Relaxed point defects in VAl38N39 (P31m)

Each is one defect in a periodic cell, named by the atoms that it adds and removes. Nearby atoms may have rearranged, and its site needn't be the most stable one. Unless it was free, the lattice is the bulk crystal's, which may come from another functional.

One N vacancy (Al114N116V3, net moment 7 μB), relaxed in r2SCAN:
233
Lattice="-8.0745 -4.6618 0 8.0745 -4.6618 0 0 0 32.5114" pbc="T T T"
Al -2.671 -7.759 0.047
Al -5.314 -6.203 0.05
Al 0.013 -6.214 0.042
Al -5.314 -3.12 0.05
Al 0.013 -3.11 0.042
Al -2.671 -1.564 0.047
N -2.681 -7.774 1.935
N -5.372 -6.216 1.937
N 0.013 -6.217 1.931
N -2.694 -4.662 1.92
N -5.372 -3.108 1.937
N 0.013 -3.107 1.931
N -2.681 -1.55 1.935
N -8.063 -4.662 1.981
N 2.703 -4.662 1.985
Al 0.907 -7.765 2.54
Al -1.795 -6.201 2.509
Al 3.606 -6.217 2.544
Al -4.459 -4.662 2.524
Al 0.903 -4.662 2.54
Al 6.287 -4.662 2.543
Al -1.795 -3.122 2.509
Al 3.606 -3.106 2.544
Al 0.907 -1.558 2.54
N 0.911 -7.766 4.435
N -1.782 -6.215 4.419
N 3.602 -6.22 4.437
N -4.478 -4.662 4.429
N 0.904 -4.662 4.435
N 6.288 -4.662 4.438
N -1.782 -3.108 4.419
N 3.602 -3.104 4.437
N 0.911 -1.558 4.435
Al -2.677 -7.765 5.027
Al -5.371 -6.213 5.03
Al 0.007 -6.215 5.026
Al -8.062 -4.662 5.022
Al -2.68 -4.662 5.016
Al 2.703 -4.662 5.023
Al -5.371 -3.11 5.03
Al 0.007 -3.109 5.026
Al -2.677 -1.558 5.027
N -2.678 -7.768 6.925
N -5.37 -6.215 6.927
N 0.011 -6.216 6.924
N -8.061 -4.662 6.922
N -2.679 -4.662 6.919
N 2.704 -4.662 6.922
N -5.37 -3.108 6.927
N 0.011 -3.108 6.924
N -2.678 -1.555 6.925
Al 0.909 -7.77 7.518
Al -1.782 -6.214 7.519
Al 3.602 -6.215 7.518
Al -4.472 -4.662 7.519
Al 0.91 -4.662 7.517
Al 6.293 -4.662 7.517
Al -1.782 -3.109 7.519
Al 3.602 -3.108 7.518
Al 0.909 -1.554 7.518
N 0.911 -7.77 9.416
N -1.781 -6.215 9.417
N 3.602 -6.215 9.416
N -4.471 -4.662 9.417
N 0.911 -4.662 9.416
N 6.294 -4.662 9.416
N -1.781 -3.109 9.417
N 3.602 -3.108 9.416
N 0.911 -1.554 9.416
Al -2.678 -7.77 10.01
Al -5.369 -6.216 10.01
Al 0.014 -6.216 10.01
Al -8.061 -4.662 10.011
Al -2.678 -4.662 10.012
Al 2.705 -4.662 10.01
Al -5.369 -3.108 10.01
Al 0.014 -3.108 10.01
Al -2.678 -1.554 10.01
N -2.677 -7.77 11.909
N -5.368 -6.216 11.909
N 0.015 -6.216 11.909
N -8.06 -4.662 11.909
N -2.677 -4.662 11.91
N 2.706 -4.662 11.909
N -5.368 -3.108 11.909
N 0.015 -3.108 11.909
N -2.677 -1.554 11.909
Al 0.912 -7.77 12.503
Al -1.779 -6.216 12.503
Al 3.604 -6.216 12.503
Al -4.471 -4.662 12.503
Al 0.912 -4.662 12.503
Al 6.295 -4.662 12.503
Al -1.779 -3.108 12.503
Al 3.604 -3.108 12.503
Al 0.912 -1.554 12.503
N 0.913 -7.77 14.401
N -1.778 -6.216 14.402
N 3.605 -6.216 14.401
N -4.47 -4.662 14.402
N 0.913 -4.662 14.402
N 6.296 -4.662 14.402
N -1.778 -3.108 14.402
N 3.605 -3.108 14.401
N 0.913 -1.554 14.401
Al -2.675 -7.77 14.996
Al -5.367 -6.216 14.996
Al 0.016 -6.216 14.996
Al -8.058 -4.662 14.996
Al -2.675 -4.662 14.996
Al 2.708 -4.662 14.996
Al -5.367 -3.108 14.996
Al 0.016 -3.108 14.996
Al -2.675 -1.554 14.996
N -2.674 -7.77 16.907
N -5.366 -6.216 16.907
N 0.017 -6.216 16.907
N -8.057 -4.662 16.907
N -2.674 -4.662 16.907
N 2.709 -4.662 16.907
N -5.366 -3.108 16.907
N 0.017 -3.108 16.907
N -2.674 -1.554 16.907
Al -0.88 -7.77 17.513
Al -3.571 -6.216 17.513
Al 1.812 -6.216 17.513
Al -6.263 -4.662 17.513
Al -0.88 -4.662 17.513
Al 4.503 -4.662 17.514
Al -3.571 -3.108 17.513
Al 1.812 -3.108 17.513
Al -0.88 -1.554 17.513
N -0.879 -7.77 19.424
N -3.57 -6.216 19.424
N 1.813 -6.216 19.424
N -6.262 -4.662 19.424
N -0.879 -4.662 19.424
N 4.504 -4.662 19.424
N -3.57 -3.108 19.424
N 1.813 -3.108 19.424
N -0.879 -1.554 19.424
Al 0.916 -7.769 20.03
Al -1.776 -6.216 20.03
Al 3.607 -6.216 20.03
Al -4.468 -4.662 20.03
Al 0.915 -4.662 20.03
Al 6.298 -4.662 20.03
Al -1.776 -3.108 20.03
Al 3.607 -3.108 20.03
Al 0.916 -1.554 20.03
N 0.917 -7.769 21.941
N -1.775 -6.216 21.94
N 3.608 -6.216 21.941
N -4.467 -4.662 21.941
N 0.916 -4.662 21.941
N 6.299 -4.662 21.941
N -1.775 -3.108 21.94
N 3.608 -3.107 21.941
N 0.917 -1.554 21.941
Al -2.672 -7.769 22.547
Al -5.363 -6.215 22.547
Al 0.019 -6.216 22.547
Al -8.055 -4.662 22.544
Al -2.672 -4.662 22.544
Al 2.711 -4.662 22.544
Al -5.363 -3.108 22.547
Al 0.019 -3.108 22.547
Al -2.672 -1.554 22.547
N -2.671 -7.769 24.446
N -5.362 -6.215 24.447
N 0.02 -6.216 24.446
N -8.054 -4.662 24.439
N -2.671 -4.662 24.44
N 2.712 -4.662 24.44
N -5.362 -3.109 24.447
N 0.02 -3.107 24.446
N -2.671 -1.555 24.446
Al 0.916 -7.773 25.037
Al -1.775 -6.213 25.039
Al 3.607 -6.213 25.037
Al -4.461 -4.662 25.039
Al 0.92 -4.662 25.038
Al 6.304 -4.662 25.036
Al -1.775 -3.111 25.039
Al 3.607 -3.11 25.037
Al 0.916 -1.551 25.037
N 0.917 -7.775 26.935
N -1.776 -6.209 26.939
N 3.606 -6.213 26.935
N -4.455 -4.662 26.941
N 0.922 -4.662 26.934
N 6.307 -4.662 26.931
N -1.776 -3.114 26.939
N 3.606 -3.111 26.935
N 0.917 -1.548 26.935
Al -2.67 -7.771 27.521
Al -5.362 -6.215 27.52
Al 0.023 -6.217 27.524
Al -8.055 -4.662 27.548
Al 2.711 -4.662 27.544
Al -5.362 -3.109 27.52
Al 0.023 -3.107 27.524
Al -2.67 -1.552 27.521
Al -2.667 -4.662 27.552
N -2.671 -7.772 29.402
N -5.359 -6.209 29.415
N 0.026 -6.22 29.41
N -5.359 -3.114 29.415
N 0.026 -3.104 29.41
N -2.671 -1.552 29.402
N -8.054 -4.662 29.463
N -2.661 -4.662 29.493
N 2.712 -4.662 29.457
Al 0.93 -7.756 30.028
Al -1.754 -6.252 30.033
Al 3.624 -6.23 30.021
Al -4.48 -4.662 30.009
Al 0.899 -4.662 30.024
Al 6.278 -4.662 30.028
Al -1.754 -3.072 30.033
Al 3.624 -3.094 30.021
Al 0.93 -1.568 30.028
N 0.995 -7.712 31.912
N -1.735 -6.298 31.907
N 3.652 -6.284 31.899
N 0.83 -4.662 31.904
N 6.211 -4.662 31.911
N -1.735 -3.026 31.907
N 3.652 -3.039 31.899
N 0.995 -1.612 31.912
V -2.859 -4.662 32.315
V -8.06 -4.662 32.492
V 2.707 -4.662 32.496
